Relaxed structures from a DFT study of these cases:
- an O vacancy with added 2 Cl near the interface of amorphous Al2O3 on amorphous InGaZnO4
- an O vacancy near the interface of amorphous Al2O3 on amorphous InGaZnO4

They can include metastable forms and reference structures, such as a clean host or a free molecule. Learned potentials proposed many of the starting structures, and made any amorphous part.

A periodic cell (Al52Cl2Ga20In20O157Zn20, charge +1, net moment 1 μB), relaxed in r2SCAN:
271
Lattice="11 0 0 0 11 0 0 0 25.6374" pbc="T T T"
O 7.582 9.486 0.218
O 0.288 9.928 0.24
Ga 8.301 3.745 0.291
In 2.573 3.947 0.486
O 5.677 7.18 0.603
Zn 7.009 0.269 0.73
Zn 3.585 0.531 0.696
Ga 5.695 5.301 1.025
O 8.972 5.332 1.031
In 9.418 9.101 1.039
In 3.566 7.504 1.09
O 1.392 7.728 1.149
O 5.861 3.246 1.156
In 10.948 6.155 1.167
O 3.848 5.364 1.348
O 3.094 2.204 1.633
O 9.085 2.663 1.592
Zn 10.979 2.908 1.639
O 3.317 9.838 1.629
O 0.415 0.986 1.742
Zn 1.448 9.65 1.854
O 0.91 4.489 2.16
O 5.793 0.29 2.346
O 8.727 10.652 2.391
Ga 5.722 2.121 2.534
O 9.599 7.552 2.517
O 6.387 5.591 2.801
Zn 8.417 5.827 2.862
Ga 10.307 0.33 3.032
O 4.259 7.711 3.065
Ga 2.784 2.023 3.415
Zn 8.799 2.895 3.476
O 0.308 9.738 3.457
In 4.207 9.889 3.529
O 0.997 6.733 3.709
O 7.096 2.133 3.781
Zn 4.88 4.724 3.808
O 4.532 2.694 3.85
Ga 1.24 4.884 3.956
Ga 10.673 7.986 3.971
In 7.323 10.951 4.091
O 2.862 0.397 4.228
O 9.354 4.587 4.159
In 6.024 7.352 4.193
O 1.544 2.997 4.306
Zn 2.854 7.096 4.266
O 10.016 1.465 4.439
O 3.114 5.153 4.494
O 5.981 9.415 4.465
O 7.893 6.938 4.965
Zn 1.505 10.185 4.982
O 2.863 8.843 5.079
Ga 5.705 2.467 5.419
O 6.09 4.295 5.369
O 8.694 10.044 5.426
Zn 0.074 2.91 5.6
O 10.607 8.146 5.775
O 6.61 0.964 5.917
O 0.771 4.891 5.882
In 8.29 5.033 5.855
O 4.881 6.831 5.892
In 2.736 4.027 6.301
In 9.703 0.515 6.427
O 4.146 2.348 6.538
In 8.599 8.247 6.574
Zn 0.23 6.527 6.724
O 0.753 10.749 6.673
Zn 2.731 0.916 6.931
In 3.797 8.251 6.87
O 9.719 2.564 6.974
Zn 5.538 5.304 7.015
O 1.491 2.492 7.093
O 4.14 10.381 7.192
O 9.327 6.324 7.355
O 7.422 4.323 7.562
O 1.682 7.666 7.578
In 6.299 10.819 7.586
O 6.977 8.847 7.792
Ga 0.744 9.275 7.804
O 3.91 4.501 7.969
O 8.368 0.416 8.105
In 8.004 2.529 8.404
Ga 4.327 2.661 8.513
O 5.983 1.765 8.636
O 10.047 9.066 8.569
In 0.203 2.976 8.669
O 5.787 6.136 8.719
Zn 8.344 5.474 8.906
O 3.224 1.134 9.007
O 4.098 8.323 8.964
Ga 3.798 10.236 9.062
O 1.891 9.776 9.25
O 10.926 1.085 9.501
O 9.459 3.802 9.482
In 6.199 7.985 9.548
Zn 2.223 7.724 9.603
Ga 4.581 5.346 9.89
O 5.496 10.321 9.931
In 9.349 10.871 9.905
Zn 1.605 0.504 10.093
O 1.43 3.892 10.064
O 8.268 7.049 10.14
Ga 9.906 7.898 10.056
O 4.229 3.483 10.262
O 0.448 6.997 10.309
Zn 6.162 1.237 10.543
Cl 6.816 3.984 10.484
O 8.114 1.349 10.677
O 3.15 6.358 10.709
Ga 2.707 3.025 11.15
O 5.674 6.548 11.245
O 9.758 9.343 11.277
In 8.979 3.081 11.45
In 1.24 5.481 11.462
O 2.219 1.339 11.704
O 3.072 9.148 11.751
Zn 4.628 10.372 11.922
Zn 7.58 6.356 11.968
Ga 4.231 7.524 11.967
O 5.273 1.111 12.244
O 10.82 3.044 12.31
O 5.558 8.798 12.466
O 2.503 4.177 12.553
O 8.517 4.779 12.638
O 10.201 0.971 12.991
Ga 1.047 1.32 13.121
Ga 9.722 8.921 13.073
O 8.163 7.876 13.221
Ga 2.137 9.138 13.325
O 0.5 8.196 13.391
Cl 5.608 3.951 13.453
O 0.369 5.505 13.456
O 3.411 7.026 13.516
Zn 3.648 5.062 13.71
Ga 6.191 1.346 13.772
O 7.803 2.249 13.948
Al 0.009 3.853 13.887
Ga 6.628 8.693 13.92
O 1.558 10.776 13.987
Al 8.012 4.082 14.159
O 1.073 2.581 14.443
O 6.581 10.506 14.381
Al 0.561 6.836 14.556
O 9.545 9.942 14.579
In 9.363 1.071 14.99
O 9.591 3.772 14.968
O 3.042 9.115 15.021
O 7.494 5.513 15.126
O 5.777 7.65 15.325
Al 3.63 7.46 15.365
O 5.464 1.5 15.529
O 4.144 5.708 15.572
O 1.927 6.642 15.609
O 10.186 7.194 15.568
Al 2.008 10.408 15.735
O 3.111 3.435 15.895
Al 5.865 5.748 15.913
Al 9.871 8.957 16.023
Al 6.329 0.037 16.069
Al 8.649 6.49 16.14
Al 1.454 2.526 16.198
O 2.311 1.002 16.348
Al 2.455 5.048 16.272
O 8.239 8.262 16.413
O 0.48 9.653 16.415
O 8.033 0.271 16.477
Al 4.638 2.781 16.482
O 0.743 4.262 16.453
O 10.617 1.868 16.584
Al 9.943 3.598 16.792
O 5.825 4.102 16.763
O 5.535 9.733 16.892
Al 6.569 8.235 17.002
O 8.154 2.81 17.307
O 8.984 5.145 17.262
O 3.904 7.668 17.329
O 6.723 6.405 17.418
Al 7.341 4.313 17.659
O 2.74 10.131 17.663
Al 4.192 9.283 17.927
Al 8.01 1.207 17.968
O 4.321 1.954 17.99
O 2.605 5.246 18.001
Al 0.979 9.577 18.139
Al 2.67 1.038 18.207
O 1.607 2.557 18.17
Al 2.77 6.901 18.473
O 6.506 0.541 18.636
O 10.353 3.5 18.62
Al 1.16 4.323 18.639
O 1.398 7.952 18.624
O 10.223 9.099 18.657
Al 10.96 1.795 18.763
O 6.793 8.499 18.772
O 0.927 0.198 18.889
O 9.398 0.858 18.944
O 0.13 5.765 18.917
Al 7.242 6.787 19.217
Al 9.491 5.05 19.289
Al 10.716 7.44 19.347
O 7.496 4.734 19.37
O 8.968 6.835 19.412
Al 5.136 1.494 19.522
O 4.582 9.316 19.684
Al 9.515 10.294 19.746
O 3.396 0.821 19.92
Al 6.408 9.945 19.855
O 3.495 6.77 20.062
O 1.872 4.28 20.387
O 5.974 6.378 20.385
O 0.502 1.898 20.536
O 6.025 2.785 20.471
O 8.015 10.184 20.563
Al 1.002 0.184 20.794
Al 6.176 4.606 20.806
Al 4.892 7.747 20.841
O 5.627 0.334 20.907
O 2.068 9.737 20.875
O 9.808 4.706 21.005
Al 3.769 10.402 21.02
Al 2.973 5.468 21.121
O 0.14 7.454 21.067
O 10.472 10.363 21.166
Al 1.339 3.023 21.516
O 6.252 8.766 21.505
O 4.407 4.545 21.64
Al 6.635 1.647 21.839
Al 1.685 8.172 21.825
Al 0.107 5.768 21.883
O 3.654 8.351 22.048
O 1.886 6.304 22.231
Al 7.628 9.619 22.194
O 8.29 2.335 22.258
O 7.21 4.85 22.31
Al 8.882 4.183 22.422
O 2.725 2.449 22.514
O 1.041 0.44 22.602
O 0.507 4.007 22.681
O 3.908 10.957 22.795
Al 4.172 3.356 22.927
Al 10.638 10.236 22.942
O 9.09 9.075 23.043
O 7.034 0.112 23.054
O 5.634 2.382 23.14
O 9.821 5.924 23.151
Al 2.508 0.865 23.349
O 0.79 8.848 23.314
O 5.043 6.476 23.51
Al 6.586 5.777 23.692
Al 4.166 7.943 23.666
Al 9.298 7.451 23.794
Al 5.386 10.855 23.781
Al 8.715 1.707 23.879
O 10.017 0.539 24.22
O 9.335 3.53 24.204
O 7.589 7.171 24.197
O 5.38 9.147 24.271
Al 0.108 3.969 24.357
O 4.08 3.493 24.687
O 2.849 8.052 24.793
O 2.176 0.552 25.005
Al 5.73 2.65 25.024
Al 1.062 8.396 25.041
O 6.691 4.614 25.067
O 7.519 1.965 25.187
O 1.018 5.184 25.223
Al 6.574 8.233 25.204
O 5.224 0.829 25.262
O 10.281 7.671 25.254
O 0.614 2.604 25.354
Al 0.468 0.766 25.515

A periodic cell (Al52Cl2Ga20In20O157Zn20), relaxed in r2SCAN:
271
Lattice="11 0 0 0 11 0 0 0 25.6374" pbc="T T T"
O 7.567 9.482 0.237
Ga 8.294 3.755 0.303
O 0.284 9.93 0.252
In 2.565 3.963 0.484
Zn 6.952 0.262 0.679
Zn 3.55 0.555 0.687
O 5.707 7.192 0.661
In 9.413 9.1 1.045
Ga 5.696 5.307 1.055
O 8.96 5.333 1.092
In 3.577 7.513 1.083
O 1.392 7.728 1.149
O 5.85 3.245 1.162
In 10.939 6.157 1.162
O 3.842 5.386 1.322
O 3.111 2.225 1.646
O 9.093 2.667 1.594
Zn 10.996 2.923 1.645
O 3.339 9.842 1.614
O 0.423 0.998 1.743
Zn 1.467 9.646 1.847
O 0.922 4.514 2.183
O 5.829 0.302 2.36
O 8.792 10.628 2.434
O 9.663 7.558 2.535
Ga 5.769 2.136 2.552
O 6.402 5.563 2.839
Zn 8.461 5.827 2.947
Ga 10.37 0.314 3.062
O 4.303 7.713 3.072
Ga 2.849 2.048 3.436
Zn 8.848 2.895 3.481
O 0.403 9.751 3.503
In 4.265 9.904 3.496
O 1.078 6.747 3.747
O 7.143 2.132 3.802
O 4.599 2.715 3.89
Zn 4.977 4.726 3.936
Ga 1.331 4.907 3.98
Ga 10.745 7.997 3.978
In 7.376 10.942 4.094
O 2.924 0.413 4.223
O 9.409 4.547 4.239
In 6.066 7.348 4.211
O 1.61 3.039 4.3
Zn 2.908 7.134 4.297
O 10.089 1.471 4.461
O 6.027 9.412 4.463
O 3.205 5.194 4.571
O 7.96 6.898 4.921
Zn 1.599 10.206 5.048
O 2.991 8.888 5.082
O 8.768 10.041 5.405
Ga 5.801 2.467 5.454
O 6.208 4.29 5.48
Zn 0.145 2.932 5.583
O 10.662 8.13 5.781
O 6.697 0.952 5.941
O 0.865 4.911 5.947
In 8.328 5.014 5.929
O 5.063 6.852 6.019
In 9.783 0.5 6.421
In 2.817 4.067 6.39
In 8.667 8.229 6.532
O 4.25 2.381 6.577
O 0.797 10.732 6.732
Zn 0.32 6.564 6.788
In 3.958 8.35 6.868
Zn 2.867 0.943 7.002
O 1.574 2.443 7.046
O 9.801 2.587 7
Zn 5.679 5.395 7.227
O 4.222 10.451 7.263
O 9.381 6.324 7.355
O 1.844 7.769 7.499
In 6.432 10.833 7.634
O 7.486 4.374 7.728
O 7.06 8.823 7.723
Ga 0.839 9.3 7.922
O 4.054 4.545 8.014
O 8.509 0.414 8.121
In 8.15 2.546 8.464
Ga 4.501 2.728 8.513
O 6.152 1.864 8.649
In 0.262 2.96 8.623
O 10.163 9.093 8.71
Zn 8.447 5.599 8.989
O 4.3 8.365 8.976
O 3.405 1.196 9.112
O 6.045 6.12 9.055
Ga 3.961 10.259 9.172
O 2.046 9.81 9.326
Zn 2.413 7.667 9.472
O 9.505 3.865 9.573
In 6.413 8.123 9.613
O 0.007 1.189 9.683
O 1.743 3.799 9.765
O 5.783 10.37 9.794
O 0.588 6.92 9.871
In 9.472 10.861 9.939
Zn 1.732 0.546 10.125
Ga 4.789 5.322 10.172
O 8.338 7.168 10.237
O 4.612 3.443 10.317
Ga 10.088 7.896 10.29
Zn 6.233 1.258 10.527
O 8.192 1.47 10.576
O 3.293 6.442 10.668
Ga 2.948 3.018 11.04
In 1.168 5.319 11.108
O 10.061 9.448 11.39
In 9.287 2.931 11.53
O 2.306 1.44 11.727
O 5.604 6.022 11.718
O 3.522 9.292 11.803
Ga 4.397 7.463 11.936
Zn 7.538 6.222 12.109
O 6.069 8.502 12.076
O 5.405 1.068 12.207
O 0.085 3.537 12.226
O 2.631 4.347 12.228
Zn 5.21 10.222 12.25
O 8.013 4.327 12.383
Cl 10.243 6.332 12.355
O 10.269 0.859 12.882
Ga 1.05 1.449 13.055
Ga 10.665 9.873 13.137
Ga 2.537 9.111 13.344
Cl 5.258 3.778 13.507
O 0.846 8.339 13.471
Zn 3.337 5.288 13.646
O 3.484 7.309 13.55
Ga 5.993 1.704 13.778
O 8.015 7.199 13.79
Al 0.181 4.038 13.929
Ga 6.709 8.417 13.944
O 1.438 10.732 13.851
O 7.763 2.175 14.047
Al 7.947 3.966 14.092
O 6.318 10.206 14.211
O 1.278 5.368 14.277
O 1.021 2.594 14.432
O 9.501 9.904 14.558
Al 0.755 7.023 14.681
O 9.606 4.038 14.771
In 9.314 0.998 14.95
O 7.232 5.208 15.147
O 3.208 9.326 15.097
O 5.652 7.57 15.368
O 5.296 1.406 15.481
O 3.969 5.721 15.479
O 10.218 7.197 15.467
Al 3.689 7.583 15.496
Al 8.565 6.472 15.579
Al 1.926 10.406 15.707
Al 6.198 10.901 15.839
O 2.961 3.442 15.947
Al 5.663 5.658 15.947
O 1.973 7.036 15.936
Al 9.791 8.872 15.977
Al 2.266 5.135 16.142
Al 1.343 2.539 16.216
O 2.163 0.989 16.332
O 8.147 8.17 16.312
O 7.85 0.263 16.353
O 10.474 1.943 16.442
O 0.414 9.636 16.378
Al 4.476 2.743 16.489
O 0.619 4.266 16.561
Al 9.816 3.685 16.721
O 5.628 4.05 16.834
O 5.523 9.718 16.901
Al 6.506 8.157 17.009
O 8.877 5.244 17.058
O 8.047 2.851 17.185
O 3.963 7.703 17.398
Al 7.268 4.409 17.522
O 6.516 6.338 17.453
O 2.67 10.138 17.696
Al 7.881 1.228 17.843
O 2.515 5.266 17.915
Al 4.162 9.34 17.933
O 4.204 1.864 17.979
Al 0.896 9.565 18.117
Al 2.551 1.011 18.216
O 1.471 2.523 18.172
Al 2.694 6.918 18.381
Al 1.076 4.344 18.537
O 10.196 3.503 18.583
O 10.135 9.091 18.625
O 6.457 0.563 18.677
O 1.324 7.964 18.656
O 9.293 0.854 18.83
Al 10.838 1.828 18.803
O 6.765 8.484 18.769
O 0.819 0.188 18.887
O 0.046 5.756 18.927
Al 7.182 6.751 19.179
O 7.457 4.721 19.302
Al 9.403 5.043 19.288
Al 10.631 7.434 19.338
O 8.897 6.82 19.449
Al 5.065 1.492 19.515
O 4.548 9.352 19.685
Al 9.454 10.319 19.7
Al 6.374 9.964 19.825
O 3.282 0.839 19.959
O 3.445 6.775 19.99
O 1.829 4.262 20.324
O 5.934 6.369 20.387
O 5.958 2.788 20.472
O 0.41 1.897 20.551
O 7.968 10.212 20.559
Al 0.964 0.179 20.776
Al 6.137 4.604 20.773
Al 4.845 7.75 20.78
O 5.547 0.342 20.92
O 2.032 9.728 20.889
O 9.752 4.686 21.005
Al 2.924 5.466 21.039
Al 3.727 10.418 21.02
O 0.065 7.46 21.067
O 10.417 10.373 21.134
Al 1.306 3.03 21.477
O 6.206 8.764 21.497
O 4.353 4.565 21.629
Al 6.58 1.647 21.828
Al 0.055 5.762 21.848
Al 1.64 8.151 21.794
O 3.624 8.298 22.033
O 1.837 6.288 22.171
Al 7.585 9.613 22.173
O 8.243 2.328 22.263
O 7.165 4.84 22.304
Al 8.835 4.167 22.416
O 2.687 2.45 22.501
O 0.999 0.429 22.593
O 0.483 4.002 22.663
O 3.858 10.933 22.811
Al 4.132 3.371 22.913
Al 10.599 10.227 22.912
O 6.99 0.105 23.05
O 9.051 9.077 23.033
O 5.597 2.392 23.139
O 9.801 5.916 23.155
Al 2.464 0.868 23.334
O 0.751 8.836 23.306
O 5.016 6.451 23.611
Al 6.569 5.768 23.697
Al 4.145 7.927 23.651
Al 9.285 7.454 23.779
Al 5.347 10.838 23.771
Al 8.684 1.701 23.878
O 9.987 0.532 24.222
O 9.307 3.527 24.205
O 7.577 7.164 24.196
Al 0.086 3.973 24.337
O 5.36 9.133 24.277
O 4.053 3.49 24.684
O 2.833 8.064 24.789
O 2.147 0.57 24.998
Al 5.706 2.656 25.017
Al 1.048 8.4 25.032
O 6.692 4.614 25.083
O 7.495 1.96 25.192
O 0.995 5.18 25.221
Al 6.562 8.223 25.206
O 5.198 0.823 25.256
O 10.261 7.674 25.255
O 0.584 2.611 25.352
Al 0.438 0.771 25.511

A periodic cell (Al52Cl2Ga20In20O157Zn20, charge +2), relaxed in HSE06:
271
Lattice="11 0 0 0 11 0 0 0 25.6374" pbc="T T T"
O 7.557 9.441 0.205
O 0.252 9.892 0.219
Ga 8.293 3.717 0.289
In 2.576 3.903 0.473
O 5.64 7.162 0.594
Zn 6.982 0.229 0.684
Zn 3.579 0.514 0.673
Ga 5.683 5.281 1.013
In 9.385 9.043 1.013
O 5.873 3.218 1.146
O 8.953 5.294 1.053
In 10.924 6.106 1.137
In 3.531 7.438 1.093
O 1.365 7.69 1.152
O 3.835 5.324 1.324
O 9.096 2.638 1.585
Zn 10.998 2.873 1.618
O 0.419 0.942 1.706
O 3.109 2.17 1.657
O 3.276 9.884 1.7
Zn 1.415 9.621 1.813
O 0.891 4.479 2.163
O 5.81 0.278 2.339
O 8.72 10.597 2.358
Ga 5.736 2.102 2.524
O 9.612 7.512 2.499
O 6.354 5.574 2.801
Zn 8.408 5.782 2.888
Ga 10.293 0.286 2.969
O 4.228 7.683 3.056
Ga 2.829 1.998 3.438
O 0.31 9.71 3.447
Zn 8.815 2.859 3.465
In 4.17 9.855 3.55
O 7.099 2.107 3.793
Zn 4.907 4.681 3.838
O 1.019 6.683 3.764
O 4.572 2.666 3.873
Ga 10.689 7.942 3.935
Ga 1.265 4.837 3.961
In 7.299 10.893 4.037
O 1.532 2.957 4.235
O 9.317 4.541 4.202
In 5.993 7.326 4.184
Zn 2.865 7.048 4.279
O 2.91 0.436 4.434
O 10.023 1.406 4.388
O 5.944 9.383 4.437
O 3.138 5.092 4.535
O 7.84 6.869 4.956
Zn 1.455 10.132 4.987
O 2.856 8.831 5.069
O 8.664 9.944 5.321
Ga 5.829 2.451 5.406
O 6.152 4.292 5.415
Zn 0.151 2.796 5.571
O 10.575 8.065 5.735
O 6.672 0.912 5.918
O 0.818 4.808 5.923
In 8.27 4.99 5.893
O 4.868 6.822 5.909
In 9.682 0.402 6.297
In 2.778 4.011 6.357
In 8.586 8.171 6.493
Zn 3.008 0.898 6.566
O 4.316 2.392 6.58
Zn 0.233 6.477 6.694
O 0.65 10.645 6.655
In 3.774 8.258 6.846
O 1.647 2.336 7.002
O 9.867 2.397 6.975
Zn 5.531 5.288 7.032
O 4.196 10.389 7.191
O 9.323 6.275 7.337
O 7.513 4.197 7.642
O 1.693 7.643 7.568
In 6.36 10.789 7.594
O 7.016 8.805 7.737
Ga 0.779 9.243 7.826
O 8.456 0.297 8.025
O 3.922 4.477 8.023
In 8.157 2.399 8.388
Ga 4.457 2.625 8.544
In 0.352 2.845 8.571
O 10.118 8.983 8.632
O 6.125 1.746 8.705
O 5.907 5.994 8.765
Zn 8.486 5.368 8.937
O 4.11 8.298 8.899
Ga 3.84 10.245 9.057
O 3.382 1.146 9.168
O 1.933 9.796 9.239
O 9.57 3.629 9.44
In 6.183 7.929 9.426
Zn 2.245 7.654 9.599
O 10.907 1.146 9.825
In 9.401 10.689 9.796
O 1.617 3.718 9.943
Ga 4.573 5.352 9.883
O 5.573 10.222 9.886
O 8.326 6.975 10.146
Ga 9.969 7.802 10.113
Zn 1.692 0.494 10.153
O 4.543 3.495 10.293
O 0.497 6.888 10.311
O 8.195 1.226 10.541
Zn 6.26 1.073 10.579
O 3.184 6.338 10.707
Ga 2.938 2.975 11.09
O 5.67 6.65 11.185
In 9.714 2.418 11.303
Cl 7.348 4.009 11.341
O 9.76 9.267 11.29
In 1.154 5.273 11.421
O 2.261 1.383 11.748
O 3.132 9.178 11.77
Zn 7.458 6.857 11.984
Ga 4.227 7.54 11.999
Zn 4.706 10.334 12.008
O 10.618 3.973 12.168
O 5.402 1.05 12.288
O 2.631 4.169 12.41
O 7.929 4.942 12.575
O 5.599 8.76 12.608
O 10.291 1.145 12.888
Ga 9.787 8.995 13.12
Ga 1.124 1.307 13.189
O 8.173 8.016 13.338
O 0.532 8.27 13.442
Ga 2.214 9.12 13.373
O 3.368 7.133 13.563
Cl 5.46 3.887 13.678
Zn 3.467 5.143 13.734
O 0.775 5.601 13.678
Ga 6.173 1.321 13.913
Al 0.013 4.061 13.879
O 7.78 2.282 14.011
O 1.602 10.778 14.011
Ga 6.622 8.808 14.106
Al 7.881 4.075 14.226
O 1.027 2.708 14.34
O 9.558 10.012 14.596
O 6.534 10.567 14.608
Al 0.627 6.979 14.683
In 9.383 1.1 14.877
O 9.547 4.036 14.867
O 7.432 5.569 15.139
O 3.083 9.186 15.08
O 5.723 7.693 15.415
Al 3.635 7.534 15.455
O 5.424 1.558 15.619
O 4.081 5.765 15.58
O 10.155 7.304 15.565
O 1.932 6.816 15.813
Al 2.002 10.446 15.771
O 3.034 3.509 15.88
Al 5.801 5.793 15.939
Al 1.38 2.6 16.145
Al 8.633 6.56 16.103
Al 9.809 9.059 16.074
O 2.227 1.069 16.337
Al 2.404 5.128 16.3
Al 6.343 0.202 16.385
O 10.56 1.992 16.427
O 0.7 4.343 16.446
O 8.177 8.31 16.42
O 0.46 9.699 16.429
O 8.151 0.326 16.467
Al 4.572 2.87 16.484
Al 9.913 3.71 16.729
O 5.773 4.167 16.796
O 5.536 9.776 17.027
Al 6.52 8.252 17.067
O 8.184 2.977 17.157
O 8.99 5.268 17.263
O 3.908 7.704 17.403
O 6.689 6.413 17.452
Al 7.323 4.436 17.621
O 2.71 10.194 17.667
Al 8.115 1.392 17.854
O 4.187 2.092 17.998
O 2.574 5.269 18.029
Al 4.146 9.325 17.974
Al 0.947 9.62 18.146
Al 2.62 1.113 18.191
O 1.52 2.595 18.168
O 6.471 0.9 18.253
Al 2.722 6.93 18.488
O 10.307 3.548 18.595
Al 1.123 4.36 18.639
O 10.18 9.141 18.637
O 1.371 8.009 18.668
Al 10.94 1.869 18.838
O 6.76 8.465 18.832
O 0.875 0.235 18.908
O 0.117 5.807 18.948
O 9.366 0.955 18.968
Al 7.223 6.76 19.249
Al 9.473 5.092 19.284
Al 5.157 1.558 19.403
O 7.484 4.764 19.359
Al 10.682 7.482 19.366
O 8.945 6.864 19.458
O 4.538 9.284 19.739
Al 9.48 10.352 19.717
O 3.409 0.826 19.872
Al 6.355 9.772 19.993
O 3.453 6.762 20.08
O 1.843 4.274 20.388
O 5.946 6.373 20.422
O 6.003 2.812 20.457
O 7.992 10.129 20.532
O 0.476 1.911 20.577
O 5.728 0.356 20.709
Al 0.953 0.186 20.799
Al 6.152 4.606 20.813
Al 4.828 7.7 20.892
O 2.031 9.747 20.874
O 9.79 4.706 20.993
Al 3.706 10.427 20.957
Al 2.937 5.454 21.125
O 0.106 7.475 21.085
O 10.415 10.392 21.164
Al 1.33 3.035 21.529
O 6.218 8.756 21.555
O 4.375 4.545 21.66
Al 6.635 1.654 21.781
Al 1.66 8.16 21.825
Al 0.075 5.77 21.863
O 3.592 8.317 22.079
O 8.281 2.339 22.248
O 1.84 6.288 22.225
Al 7.643 9.612 22.195
O 7.192 4.837 22.313
Al 8.877 4.194 22.416
O 2.703 2.437 22.52
O 1.029 0.416 22.602
O 0.475 4.002 22.678
O 3.932 10.976 22.707
Al 4.165 3.327 22.915
Al 10.624 10.221 22.936
O 7.004 0.1 22.993
O 9.082 9.061 23.05
O 5.622 2.347 23.111
O 9.784 5.906 23.134
Al 2.507 0.837 23.319
O 0.775 8.836 23.317
O 5.041 6.494 23.513
Al 6.569 5.764 23.688
Al 4.134 7.939 23.686
Al 5.379 10.853 23.738
Al 9.277 7.43 23.782
Al 8.721 1.719 23.861
O 10.005 0.531 24.202
O 9.334 3.516 24.211
O 7.571 7.158 24.19
O 5.345 9.155 24.269
Al 0.109 3.931 24.35
O 4.08 3.455 24.678
O 2.83 8.041 24.826
O 2.181 0.501 24.974
Al 5.733 2.627 25.001
Al 1.036 8.367 25.034
O 6.676 4.602 25.065
O 5.219 0.807 25.235
O 7.515 1.948 25.165
O 1.016 5.133 25.229
O 10.265 7.629 25.242
Al 6.531 8.208 25.181
O 0.635 2.566 25.336
Al 0.465 0.73 25.479
